Relaxed structures from a DFT study of the reaction O-H* + O-Sn(NMe2)3* → (O)2Sn(NMe2)2* + HNMe2 (later ligand exchange; following O-H* + Sn(NMe2)4 → O-Sn(NMe2)3* + HNMe2; the grafted Sn is bonded to one O and one OH of the surface) on hydroxylated rutile SnO2(110), with 4.7 terminal OH and 4.7 bridging OH per nm²

They can include metastable forms and reference structures, such as a clean host or a free molecule. Learned potentials proposed many of the starting structures, and made any amorphous part.

A slab (C6H41N3O108Sn49), relaxed in r2SCAN+rVV10 with the first 90 atoms held:
207
Lattice="11.7086 0 0 4.0184 10.9974 0 0 0 32.5" pbc="T T F"
H 0.828 0.143 6.004
H 3.453 1.976 6.006
H 6.062 3.806 6
H 8.692 5.643 6.003
H 11.317 7.475 6.007
H 13.927 9.304 6.001
O 2.922 1.295 6.444
O 5.537 3.125 6.444
O 8.164 4.962 6.444
O 10.786 6.794 6.445
O 13.402 8.622 6.445
O 4.319 10.459 6.444
H 6.565 1.755 6.693
H 9.187 3.588 6.692
H 11.807 5.422 6.694
H 2.718 7.256 6.695
H 5.341 9.089 6.694
H 7.963 10.921 6.693
O 7.095 1.01 7.107
O 9.716 2.843 7.107
O 12.337 4.676 7.109
O 3.249 6.51 7.108
O 5.871 8.343 7.108
O 8.492 10.176 7.108
O 9.669 0.12 8.24
O 12.29 1.953 8.241
O 3.202 3.786 8.242
O 5.824 5.619 8.24
O 8.445 7.452 8.241
O 11.066 9.284 8.242
Sn 2.659 1.777 8.392
Sn 5.279 3.61 8.392
Sn 7.901 5.443 8.391
Sn 10.522 7.275 8.392
Sn 13.143 9.109 8.392
Sn 4.056 10.942 8.392
Sn 8.5 1.793 8.464
Sn 11.122 3.626 8.466
Sn 2.034 5.459 8.466
Sn 4.655 7.292 8.465
Sn 7.277 9.125 8.466
Sn 9.898 10.958 8.466
O 4.719 1.633 8.638
O 7.339 3.466 8.635
O 9.961 5.299 8.638
O 12.582 7.132 8.639
O 3.494 8.965 8.635
O 6.116 10.798 8.637
O 7.262 0.776 9.745
O 9.883 2.609 9.745
O 12.504 4.442 9.746
O 3.417 6.274 9.745
O 6.038 8.107 9.745
O 8.659 9.94 9.746
O 11.658 0.071 10.449
O 2.571 1.904 10.45
O 5.192 3.738 10.449
O 7.813 5.571 10.449
O 10.434 7.403 10.45
O 13.055 9.236 10.45
Sn 1.314 0.911 11.747
O 5.114 1.058 11.712
Sn 3.936 2.744 11.747
O 7.735 2.891 11.712
Sn 6.556 4.577 11.747
O 10.356 4.724 11.713
Sn 9.178 6.41 11.747
O 12.977 6.557 11.713
Sn 11.799 8.243 11.747
O 3.89 8.39 11.713
Sn 14.42 10.076 11.748
O 6.511 10.223 11.714
Sn 7.173 0.905 11.802
Sn 9.794 2.737 11.802
Sn 12.415 4.57 11.802
Sn 3.328 6.403 11.802
Sn 5.949 8.236 11.802
Sn 8.57 10.069 11.803
O 9.226 0.759 11.857
O 11.847 2.592 11.857
O 2.76 4.425 11.858
O 5.381 6.258 11.858
O 8.002 8.091 11.858
O 10.623 9.924 11.857
O 2.657 1.782 13.054
O 5.278 3.615 13.054
O 7.899 5.448 13.054
O 10.52 7.281 13.055
O 13.141 9.114 13.055
O 4.054 10.947 13.054
O 7.128 0.984 13.844
O 9.74 2.811 13.848
O 12.366 4.647 13.846
O 5.901 8.292 13.847
O 8.525 10.129 13.84
O 3.284 6.464 13.851
O 9.636 0.166 15.038
O 12.266 2.001 15.04
Sn 5.851 0.015 15.125
Sn 11.696 0.017 15.098
Sn 2.605 1.847 15.11
Sn 5.223 3.677 15.109
Sn 11.089 3.678 15.148
O 3.171 3.826 15.058
Sn 7.85 5.515 15.095
O 5.793 5.654 15.064
Sn 10.478 7.351 15.096
O 8.421 7.496 15.055
Sn 7.237 9.171 15.145
Sn 13.101 9.186 15.112
O 11.047 9.333 15.054
O 4.664 1.692 15.187
Sn 8.466 1.845 15.162
O 7.283 3.528 15.196
O 9.91 5.366 15.19
Sn 13.711 5.514 15.157
O 12.537 7.201 15.189
Sn 4.619 7.34 15.16
O 3.445 9.023 15.174
O 6.071 10.858 15.169
O 12.449 4.527 16.446
O 8.611 10.036 16.42
O 7.181 0.863 16.456
O 9.826 2.695 16.45
O 3.362 6.357 16.468
O 5.98 8.183 16.454
O 11.625 0.122 17.12
O 7.765 5.63 17.147
O 10.414 7.477 17.149
O 2.528 1.939 17.18
O 5.123 3.763 17.177
O 13.047 9.312 17.18
O 7.681 2.953 18.29
O 10.297 4.788 18.274
O 12.929 6.619 18.275
O 6.478 10.262 18.273
O 5.059 1.098 18.394
Sn 6.519 4.617 18.413
Sn 9.157 6.458 18.41
Sn 11.787 8.304 18.433
O 3.872 8.441 18.355
Sn 8.522 10.127 18.444
Sn 1.26 0.937 18.468
Sn 7.13 0.975 18.515
Sn 3.863 2.768 18.49
Sn 9.755 2.795 18.507
Sn 12.36 4.65 18.496
Sn 3.283 6.473 18.532
Sn 5.91 8.303 18.519
Sn 14.435 10.149 18.491
O 9.179 0.804 18.624
O 11.822 2.667 18.636
O 8.014 8.128 18.562
O 2.725 4.465 18.677
O 5.36 6.286 18.674
O 10.585 9.964 18.686
O 0.022 0 19.74
O 2.676 1.699 19.836
O 5.311 3.593 19.796
O 7.923 5.426 19.787
O 10.55 7.256 19.79
O 13.165 9.079 19.818
H 8.455 4.685 20.193
H 11.08 6.513 20.199
H 13.692 8.328 20.224
H 5.796 2.877 20.274
O 6.962 1.432 20.497
O 9.487 3.261 20.47
O 12.073 5.089 20.468
O 2.953 6.897 20.485
O 6.056 8.589 20.527
O 8.13 10.25 20.501
H 7.478 9.498 20.646
H 8.868 2.61 20.838
H 11.425 4.466 20.829
H 2.34 6.237 20.843
H 6.784 0.649 21.03
H 5.889 7.761 20.992
H 0.777 0.099 21.132
H 2.466 3.744 21.344
H 12.31 2.392 21.445
Sn 3.344 0.818 21.651
H 3.961 4.621 21.657
N 1.195 0.462 22.034
C 3.277 3.865 22.06
C 12.183 1.727 22.297
N 3.97 2.616 22.3
H 8.895 9.069 22.337
H 11.117 1.524 22.416
H 5.861 3.475 22.625
H 5.529 9.559 22.878
H 2.85 4.263 22.994
H 3.878 10.19 23.041
C 5.156 2.785 23.11
C 4.938 10.45 23.073
H 0.865 2.203 23.198
H 5.66 1.832 23.267
C 8.553 9.414 23.31
N 8.11 10.79 23.264
H 7.767 8.726 23.667
H 9.396 9.318 24.01
H 4.91 3.207 24.097
H 5.185 10.847 24.056
H 3.379 1.302 24.545
C 3.81 0.298 24.588
H 7.129 10.648 25.141
H 4.728 0.361 25.193

A slab (C6H41N3O108Sn49), relaxed in r2SCAN+rVV10 with the first 90 atoms held:
207
Lattice="11.7086 0 0 4.0184 10.9974 0 0 0 32.5" pbc="T T F"
H 0.828 0.143 6.004
H 3.453 1.976 6.006
H 6.062 3.806 6
H 8.692 5.643 6.003
H 11.317 7.475 6.007
H 13.927 9.304 6.001
O 2.922 1.295 6.444
O 5.537 3.125 6.444
O 8.164 4.962 6.444
O 10.786 6.794 6.445
O 13.402 8.622 6.445
O 4.319 10.459 6.444
H 6.565 1.755 6.693
H 9.187 3.588 6.692
H 11.807 5.422 6.694
H 2.718 7.256 6.695
H 5.341 9.089 6.694
H 7.963 10.921 6.693
O 7.095 1.01 7.107
O 9.716 2.843 7.107
O 12.337 4.676 7.109
O 3.249 6.51 7.108
O 5.871 8.343 7.108
O 8.492 10.176 7.108
O 9.669 0.12 8.24
O 12.29 1.953 8.241
O 3.202 3.786 8.242
O 5.824 5.619 8.24
O 8.445 7.452 8.241
O 11.066 9.284 8.242
Sn 2.659 1.777 8.392
Sn 5.279 3.61 8.392
Sn 7.901 5.443 8.391
Sn 10.522 7.275 8.392
Sn 13.143 9.109 8.392
Sn 4.056 10.942 8.392
Sn 8.5 1.793 8.464
Sn 11.122 3.626 8.466
Sn 2.034 5.459 8.466
Sn 4.655 7.292 8.465
Sn 7.277 9.125 8.466
Sn 9.898 10.958 8.466
O 4.719 1.633 8.638
O 7.339 3.466 8.635
O 9.961 5.299 8.638
O 12.582 7.132 8.639
O 3.494 8.965 8.635
O 6.116 10.798 8.637
O 7.262 0.776 9.745
O 9.883 2.609 9.745
O 12.504 4.442 9.746
O 3.417 6.274 9.745
O 6.038 8.107 9.745
O 8.659 9.94 9.746
O 11.658 0.071 10.449
O 2.571 1.904 10.45
O 5.192 3.738 10.449
O 7.813 5.571 10.449
O 10.434 7.403 10.45
O 13.055 9.236 10.45
Sn 1.314 0.911 11.747
O 5.114 1.058 11.712
Sn 3.936 2.744 11.747
O 7.735 2.891 11.712
Sn 6.556 4.577 11.747
O 10.356 4.724 11.713
Sn 9.178 6.41 11.747
O 12.977 6.557 11.713
Sn 11.799 8.243 11.747
O 3.89 8.39 11.713
Sn 14.42 10.076 11.748
O 6.511 10.223 11.714
Sn 7.173 0.905 11.802
Sn 9.794 2.737 11.802
Sn 12.415 4.57 11.802
Sn 3.328 6.403 11.802
Sn 5.949 8.236 11.802
Sn 8.57 10.069 11.803
O 9.226 0.759 11.857
O 11.847 2.592 11.857
O 2.76 4.425 11.858
O 5.381 6.258 11.858
O 8.002 8.091 11.858
O 10.623 9.924 11.857
O 2.657 1.782 13.054
O 5.278 3.615 13.054
O 7.899 5.448 13.054
O 10.52 7.281 13.055
O 13.141 9.114 13.055
O 4.054 10.947 13.054
O 7.119 0.978 13.848
O 9.745 2.815 13.846
O 3.28 6.459 13.847
O 5.903 8.296 13.84
O 8.525 10.148 13.844
O 12.372 4.631 13.851
O 9.645 0.169 15.041
O 11.033 9.331 15.038
Sn 11.692 0.014 15.11
Sn 2.602 1.844 15.109
Sn 8.468 1.846 15.148
O 12.259 1.993 15.058
Sn 5.229 3.682 15.095
O 3.172 3.822 15.064
Sn 7.857 5.519 15.096
O 5.8 5.663 15.055
Sn 4.615 7.339 15.145
Sn 10.48 7.353 15.112
O 8.426 7.5 15.054
Sn 7.248 9.18 15.124
Sn 13.093 9.182 15.098
Sn 5.845 0.013 15.162
O 4.662 1.695 15.197
O 7.289 3.533 15.19
Sn 11.09 3.681 15.157
O 9.915 5.368 15.189
Sn 13.707 5.507 15.16
O 12.532 7.19 15.174
O 3.45 9.026 15.169
O 6.061 10.857 15.187
O 9.828 2.694 16.445
O 5.99 8.203 16.421
O 7.205 0.862 16.45
O 12.45 4.524 16.469
O 3.359 6.35 16.455
O 8.578 10.027 16.455
O 5.144 3.798 17.148
O 7.792 5.645 17.149
O 13.023 9.286 17.12
O 11.616 0.106 17.18
O 2.502 1.93 17.178
O 10.426 7.479 17.18
O 5.06 1.12 18.29
O 7.676 2.955 18.273
O 10.308 4.786 18.275
O 3.856 8.43 18.274
Sn 3.898 2.784 18.413
Sn 6.536 4.625 18.41
Sn 9.166 6.471 18.433
O 12.96 6.608 18.357
Sn 5.901 8.295 18.445
O 6.456 10.263 18.395
Sn 1.243 0.935 18.49
Sn 7.134 0.963 18.507
Sn 9.739 2.817 18.496
Sn 12.37 4.64 18.533
Sn 3.29 6.47 18.52
Sn 11.813 8.316 18.491
Sn 8.528 10.139 18.513
Sn 14.366 10.102 18.467
O 9.201 0.834 18.635
O 5.393 6.296 18.564
O 10.577 9.968 18.622
O 11.813 2.632 18.677
O 2.738 4.453 18.677
O 7.964 8.131 18.687
O 13.128 9.165 19.739
O 2.69 1.759 19.797
O 5.302 3.593 19.787
O 7.93 5.422 19.79
O 10.545 7.246 19.819
O 4.071 10.865 19.836
H 5.835 2.852 20.193
H 8.46 4.679 20.199
H 11.072 6.494 20.223
H 3.177 1.042 20.272
O 6.865 1.427 20.469
O 9.452 3.257 20.468
O 12.038 5.062 20.486
O 3.438 6.755 20.528
O 5.508 8.419 20.501
O 8.363 10.598 20.495
H 4.857 7.665 20.644
H 6.244 0.777 20.835
H 8.804 2.633 20.829
H 11.422 4.404 20.84
H 3.286 5.924 20.991
H 8.183 9.815 21.029
H 13.869 9.281 21.128
H 9.689 0.577 21.449
H 11.562 1.919 21.35
H 1.353 2.786 21.666
Sn 4.732 9.981 21.651
N 14.289 9.639 22.033
C 12.375 2.032 22.066
N 1.353 0.778 22.298
H 6.228 7.217 22.341
C 13.576 10.908 22.3
H 12.509 10.712 22.421
H 3.247 1.627 22.63
H 2.881 7.732 22.868
H 11.949 2.427 23.002
H 12.942 8.373 23.032
C 2.539 0.936 23.11
C 14.004 8.627 23.066
H 9.953 0.381 23.201
C 5.9 7.57 23.315
N 5.464 8.948 23.265
H 7.059 10.977 23.259
H 5.115 6.89 23.688
H 6.752 7.474 24.004
H 2.295 1.351 24.1
H 14.252 9.017 24.051
H 4.766 10.469 24.54
C 5.187 9.461 24.587
H 4.482 8.822 25.143
H 6.106 9.518 25.191

A slab (C6H41N3O108Sn49), relaxed in r2SCAN+rVV10 with the first 90 atoms held:
207
Lattice="11.7086 0 0 4.0184 10.9974 0 0 0 32.5" pbc="T T F"
H 0.828 0.143 6.004
H 3.453 1.976 6.006
H 6.062 3.806 6
H 8.692 5.643 6.003
H 11.317 7.475 6.007
H 13.927 9.304 6.001
O 2.922 1.295 6.444
O 5.537 3.125 6.444
O 8.164 4.962 6.444
O 10.786 6.794 6.445
O 13.402 8.622 6.445
O 4.319 10.459 6.444
H 6.565 1.755 6.693
H 9.187 3.588 6.692
H 11.807 5.422 6.694
H 2.718 7.256 6.695
H 5.341 9.089 6.694
H 7.963 10.921 6.693
O 7.095 1.01 7.107
O 9.716 2.843 7.107
O 12.337 4.676 7.109
O 3.249 6.51 7.108
O 5.871 8.343 7.108
O 8.492 10.176 7.108
O 9.669 0.12 8.24
O 12.29 1.953 8.241
O 3.202 3.786 8.242
O 5.824 5.619 8.24
O 8.445 7.452 8.241
O 11.066 9.284 8.242
Sn 2.659 1.777 8.392
Sn 5.279 3.61 8.392
Sn 7.901 5.443 8.391
Sn 10.522 7.275 8.392
Sn 13.143 9.109 8.392
Sn 4.056 10.942 8.392
Sn 8.5 1.793 8.464
Sn 11.122 3.626 8.466
Sn 2.034 5.459 8.466
Sn 4.655 7.292 8.465
Sn 7.277 9.125 8.466
Sn 9.898 10.958 8.466
O 4.719 1.633 8.638
O 7.339 3.466 8.635
O 9.961 5.299 8.638
O 12.582 7.132 8.639
O 3.494 8.965 8.635
O 6.116 10.798 8.637
O 7.262 0.776 9.745
O 9.883 2.609 9.745
O 12.504 4.442 9.746
O 3.417 6.274 9.745
O 6.038 8.107 9.745
O 8.659 9.94 9.746
O 11.658 0.071 10.449
O 2.571 1.904 10.45
O 5.192 3.738 10.449
O 7.813 5.571 10.449
O 10.434 7.403 10.45
O 13.055 9.236 10.45
Sn 1.314 0.911 11.747
O 5.114 1.058 11.712
Sn 3.936 2.744 11.747
O 7.735 2.891 11.712
Sn 6.556 4.577 11.747
O 10.356 4.724 11.713
Sn 9.178 6.41 11.747
O 12.977 6.557 11.713
Sn 11.799 8.243 11.747
O 3.89 8.39 11.713
Sn 14.42 10.076 11.748
O 6.511 10.223 11.714
Sn 7.173 0.905 11.802
Sn 9.794 2.737 11.802
Sn 12.415 4.57 11.802
Sn 3.328 6.403 11.802
Sn 5.949 8.236 11.802
Sn 8.57 10.069 11.803
O 9.226 0.759 11.857
O 11.847 2.592 11.857
O 2.76 4.425 11.858
O 5.381 6.258 11.858
O 8.002 8.091 11.858
O 10.623 9.924 11.857
O 2.657 1.782 13.054
O 5.278 3.615 13.054
O 7.899 5.448 13.054
O 10.52 7.281 13.055
O 13.141 9.114 13.055
O 4.054 10.947 13.054
O 7.118 0.979 13.849
O 9.744 2.814 13.846
O 12.371 4.631 13.85
O 3.28 6.459 13.846
O 5.904 8.297 13.839
O 8.524 10.149 13.845
O 9.644 0.169 15.039
O 11.033 9.332 15.037
Sn 11.691 0.014 15.109
Sn 2.602 1.845 15.108
Sn 8.467 1.846 15.149
O 12.259 1.993 15.06
Sn 5.229 3.682 15.096
O 3.172 3.821 15.062
Sn 7.857 5.519 15.096
O 5.8 5.663 15.054
Sn 4.615 7.339 15.143
Sn 10.481 7.354 15.114
O 8.427 7.501 15.054
Sn 7.249 9.18 15.125
Sn 13.093 9.182 15.1
Sn 5.846 0.012 15.162
O 4.662 1.695 15.197
O 7.289 3.533 15.19
Sn 11.089 3.681 15.156
O 9.916 5.369 15.189
Sn 13.707 5.507 15.158
O 12.533 7.191 15.174
O 3.449 9.025 15.168
O 6.061 10.857 15.189
O 9.827 2.694 16.445
O 5.991 8.202 16.418
O 7.203 0.862 16.453
O 12.45 4.524 16.464
O 3.36 6.348 16.451
O 8.58 10.028 16.457
O 5.144 3.794 17.148
O 7.793 5.645 17.148
O 13.02 9.293 17.125
O 11.611 0.107 17.178
O 2.507 1.932 17.177
O 10.429 7.485 17.183
O 5.057 1.118 18.305
O 7.675 2.954 18.271
O 10.307 4.787 18.273
O 12.958 6.609 18.346
O 3.855 8.43 18.263
Sn 3.898 2.786 18.417
Sn 6.536 4.626 18.41
Sn 9.167 6.473 18.431
Sn 5.898 8.291 18.441
O 6.455 10.262 18.39
Sn 1.243 0.939 18.476
Sn 7.135 0.963 18.511
Sn 9.738 2.818 18.496
Sn 12.368 4.643 18.527
Sn 3.288 6.47 18.515
Sn 11.82 8.32 18.502
Sn 8.526 10.137 18.517
Sn 14.368 10.101 18.475
O 9.204 0.835 18.641
O 5.389 6.293 18.555
O 10.576 9.97 18.638
O 11.813 2.636 18.671
O 2.735 4.45 18.671
O 7.963 8.13 18.687
O 2.686 1.754 19.803
O 5.302 3.594 19.787
O 7.929 5.426 19.788
O 10.544 7.248 19.821
O 13.141 9.161 19.753
O 4.089 10.876 19.832
H 5.834 2.855 20.196
H 8.458 4.681 20.196
H 11.072 6.495 20.223
H 3.183 1.038 20.266
O 6.881 1.434 20.474
O 9.444 3.266 20.464
O 12.04 5.077 20.48
O 3.414 6.751 20.517
O 5.505 8.412 20.486
O 8.332 10.575 20.506
H 4.858 7.669 20.665
H 8.804 2.635 20.828
H 11.428 4.421 20.843
H 6.279 0.777 20.857
H 3.169 5.944 20.983
H 8.232 9.776 21.037
H 14.039 9.153 21.153
H 11.39 1.923 21.381
H 9.68 0.413 21.478
H 1.207 2.796 21.534
Sn 4.837 10.04 21.631
C 12.235 2.103 22.042
N 14.446 9.524 22.049
H 7.003 7.793 22.127
C 13.645 10.739 22.333
N 1.194 0.872 22.407
H 12.601 10.459 22.482
H 3.089 1.793 22.563
H 11.855 2.607 22.944
H 3.199 7.658 22.911
H 13.194 8.136 23.009
C 2.431 1.109 23.12
C 6.831 8.164 23.135
C 14.227 8.487 23.079
H 10.012 0.242 23.222
N 5.636 8.98 23.2
H 2.974 0.179 23.283
H 7.73 8.713 23.47
H 6.734 7.291 23.797
H 2.234 1.566 24.101
H 14.404 8.904 24.068
C 5.394 9.45 24.546
H 4.6 10.199 24.57
H 6.284 9.912 25.002
H 5.097 8.615 25.2

A slab (C6H41N3O108Sn49), relaxed in r2SCAN+rVV10 with the first 90 atoms held:
207
Lattice="11.7086 0 0 4.0184 10.9974 0 0 0 32.5" pbc="T T F"
H 0.828 0.143 6.003
H 3.453 1.976 6.006
H 6.062 3.806 6
H 8.692 5.643 6.003
H 11.317 7.475 6.007
H 13.927 9.304 6.001
O 2.922 1.295 6.444
O 5.537 3.125 6.444
O 8.164 4.962 6.444
O 10.786 6.794 6.445
O 13.402 8.622 6.445
O 4.319 10.459 6.444
H 6.565 1.755 6.693
H 9.187 3.588 6.692
H 11.807 5.422 6.694
H 2.718 7.256 6.695
H 5.341 9.089 6.694
H 7.963 10.921 6.693
O 7.095 1.01 7.107
O 9.716 2.843 7.107
O 12.337 4.676 7.109
O 3.249 6.51 7.108
O 5.871 8.343 7.108
O 8.492 10.176 7.108
O 9.669 0.12 8.24
O 12.29 1.953 8.241
O 3.202 3.786 8.242
O 5.824 5.618 8.24
O 8.445 7.452 8.241
O 11.066 9.284 8.242
Sn 2.659 1.777 8.392
Sn 5.279 3.61 8.392
Sn 7.901 5.443 8.391
Sn 10.522 7.275 8.392
Sn 13.143 9.109 8.392
Sn 4.056 10.942 8.392
Sn 8.5 1.793 8.464
Sn 11.122 3.626 8.466
Sn 2.034 5.459 8.466
Sn 4.655 7.292 8.465
Sn 7.277 9.125 8.466
Sn 9.898 10.958 8.466
O 4.719 1.633 8.638
O 7.339 3.466 8.635
O 9.961 5.299 8.638
O 12.582 7.132 8.638
O 3.494 8.965 8.635
O 6.116 10.798 8.637
O 7.262 0.776 9.745
O 9.883 2.609 9.745
O 12.504 4.442 9.746
O 3.417 6.274 9.746
O 6.038 8.107 9.745
O 8.659 9.94 9.746
O 11.658 0.071 10.449
O 5.192 3.738 10.449
O 7.813 5.57 10.449
O 2.571 1.904 10.45
O 10.434 7.403 10.45
O 13.056 9.236 10.45
Sn 1.314 0.911 11.747
O 5.114 1.058 11.712
Sn 3.936 2.744 11.747
O 7.735 2.891 11.712
Sn 6.556 4.577 11.747
O 10.356 4.724 11.713
Sn 9.178 6.41 11.747
O 12.977 6.557 11.713
Sn 11.799 8.243 11.747
O 3.89 8.39 11.713
Sn 14.42 10.076 11.748
O 6.511 10.223 11.714
Sn 7.173 0.904 11.802
Sn 9.794 2.737 11.802
Sn 12.415 4.57 11.802
Sn 3.328 6.403 11.802
Sn 5.949 8.236 11.802
Sn 8.57 10.069 11.802
O 9.226 0.759 11.857
O 11.847 2.592 11.857
O 2.76 4.425 11.858
O 5.381 6.258 11.858
O 8.002 8.091 11.858
O 10.623 9.924 11.857
O 2.657 1.782 13.054
O 5.278 3.615 13.054
O 7.899 5.448 13.054
O 10.52 7.28 13.054
O 13.141 9.114 13.054
O 4.054 10.947 13.054
O 7.12 0.972 13.849
O 9.743 2.809 13.847
O 12.361 4.639 13.844
O 3.28 6.474 13.843
O 5.903 8.308 13.847
O 8.525 10.14 13.853
O 9.647 0.166 15.048
O 12.262 1.995 15.047
O 3.172 3.826 15.048
O 5.8 5.666 15.045
O 8.419 7.495 15.045
Sn 11.697 0.016 15.105
Sn 2.606 1.847 15.1
Sn 8.465 1.844 15.149
Sn 5.228 3.686 15.095
Sn 7.853 5.517 15.099
Sn 13.704 5.509 15.138
Sn 4.626 7.348 15.147
Sn 10.471 7.351 15.102
Sn 13.094 9.188 15.109
O 11.039 9.329 15.06
Sn 5.842 0.013 15.169
O 4.666 1.698 15.188
O 7.288 3.532 15.191
Sn 11.086 3.676 15.153
O 9.911 5.364 15.188
O 12.531 7.199 15.195
O 3.445 9.028 15.186
Sn 7.245 9.176 15.153
O 6.064 10.859 15.194
O 7.223 0.845 16.45
O 12.448 4.524 16.445
O 3.364 6.345 16.428
O 9.832 2.681 16.45
O 5.983 8.198 16.456
O 8.592 10.01 16.469
O 5.14 3.819 17.145
O 11.626 0.131 17.172
O 2.517 1.945 17.158
O 7.771 5.651 17.156
O 10.376 7.481 17.162
O 13.027 9.319 17.174
O 5.072 1.123 18.204
O 7.687 2.955 18.257
O 10.299 4.791 18.271
O 12.931 6.624 18.266
O 3.828 8.442 18.255
Sn 3.907 2.786 18.414
Sn 6.528 4.624 18.424
Sn 9.14 6.467 18.449
Sn 11.775 8.296 18.429
O 6.455 10.26 18.388
Sn 1.278 0.958 18.462
Sn 7.123 0.977 18.505
Sn 9.744 2.81 18.504
Sn 12.359 4.65 18.499
Sn 3.279 6.452 18.463
Sn 5.878 8.301 18.514
Sn 8.531 10.139 18.533
Sn 14.413 10.137 18.477
O 2.724 4.45 18.631
O 5.361 6.294 18.61
O 9.2 0.806 18.674
O 11.824 2.647 18.65
O 7.953 8.133 18.72
O 10.606 9.962 18.65
O 2.72 1.738 19.798
O 5.308 3.576 19.78
O 7.921 5.409 19.799
O 10.56 7.249 19.797
O 13.163 9.098 19.809
O 4.105 10.939 19.823
H 3.327 1.003 20.157
H 5.841 2.824 20.186
H 8.451 4.656 20.204
H 11.096 6.499 20.199
H 13.683 8.43 20.32
O 3.116 6.836 20.427
O 8.387 10.761 20.437
O 6.819 1.44 20.451
O 9.471 3.303 20.452
O 12.099 5.136 20.453
O 5.381 8.464 20.523
H 4.657 7.809 20.656
H 6.183 0.794 20.804
H 8.974 2.608 20.906
H 11.531 4.475 20.875
H 2.651 6.121 20.881
H 12.094 2.373 21.027
H 7.753 10.291 21.064
Sn 4.728 10.235 21.693
C 12.137 2.344 22.113
H 13.501 10.651 22.239
H 6.825 7.947 22.256
H 1.407 2.748 22.427
N 14.913 9.099 22.409
N 6.702 10.048 22.374
H 11.368 3.031 22.497
N 11.876 1.014 22.596
H 12.835 9.072 22.673
C 13.683 9.752 22.827
H 2.816 1.101 22.85
H 4.405 7.43 22.879
H 8.243 8.744 22.945
C 7.147 8.758 22.905
H 2.675 7.203 23.138
C 3.171 0.138 23.219
H 4.267 0.151 23.193
C 3.494 7.929 23.216
H 6.778 8.576 23.925
H 13.69 10.034 23.891
C 11.835 0.968 24.041
H 2.863 0.032 24.267
H 3.612 8.172 24.285
H 10.949 1.504 24.413
H 4.078 10.936 24.403
H 1.007 1.433 24.513
